Orthorhombic Rb4Br3I from first principles

Rb4Br3I was built from Fr4Br3I (Cmmm; itself a constructed crystal) by replacing Fr by Rb.

r2SCAN: meta-GGA DFT (our DFT code), gave the structure
G0W0@HSE06: many-body GW (VASP), at the r2SCAN geometry
PBEsol: plane-wave DFT (our DFT code), relaxed for itself

Computing times, on virtual CPUs of a shared Intel Xeon server
Method | k-points | One run
r2SCAN (our DFT code) | 3×3×5 | 54 s on 1 CPU
PBEsol (our DFT code) | 3×3×5 | 42 s on 1 CPU
r2SCAN+SOC (our DFT code) | 3×3×5 | 64 s on 2 CPUs
LC-ωPBE (our DFT code) | 2×2×3 | 2.6 min on 1 CPU
HSE06 (VASP) | 2×2×3 | not given
G0W0@HSE06 (VASP) | 2×2×3 | not given
evGW@r2SCAN (VASP) | 2×2×3 | not given
One run is the wall time to compute the 8-atom cell from scratch, at fixed geometry with those k-points, plus any analysis of its bands, orbitals and charges, which differs between methods. Semilocal runs correct the energies, forces and stresses of LC-ωPBE (our DFT code) and HSE06 (VASP) for a coarse k-mesh, and a single run's time leaves them out.

The G0W0@HSE06 gap is rough, as its basis and k-mesh aren't fully converged. Spin-orbit coupling is left out of the properties listed below, though the crystal holds I. The formation energy's elemental references include the Br2 molecule and the I2 molecule.

{"space_group": "Cmmm (No. 65)", "abc_angstrom": [9.974, 14.101, 4.983], "angles": [90, 90, 90], "sites": [["Br", "2d", 0, 0, 0.5], ["Br", "4e", 0.25, 0.25, 0], ["I", "2c", 0, 0.5, 0.5], ["Rb", "4g", 0.2384, 0, 0], ["Rb", "4j", 0, 0.2444, 0.5]]}

Band gap (eV): r2SCAN gives 4.48, G0W0@HSE06 gives 6.63, PBEsol gives 3.86
Formation energy (eV/atom): r2SCAN gives −2.018, PBEsol gives −1.800
Volume per atom (Å³): r2SCAN gives 43.80, PBEsol gives 42.18
Mean static permittivity: r2SCAN gives 5.0, PBEsol gives 5.5
Bulk modulus (GPa): PBEsol gives 13
Harmonic-mean electron mass (m_e): r2SCAN gives 0.377, PBEsol gives 0.355

In r2SCAN the gap is direct; the valence edge is mainly I p. evGW@r2SCAN tends to overestimate gaps. The self-consistent evGW@r2SCAN in the program VASP gives a band gap of 7.22 eV. LC-ωPBE typically makes a semiconductor's gap 4.5 eV too wide. The hybrid LC-ωPBE in our DFT code disagrees on the band gap, giving 9.88 eV.

At 0 K, r2SCAN finds no imaginary vibration at the zone centre.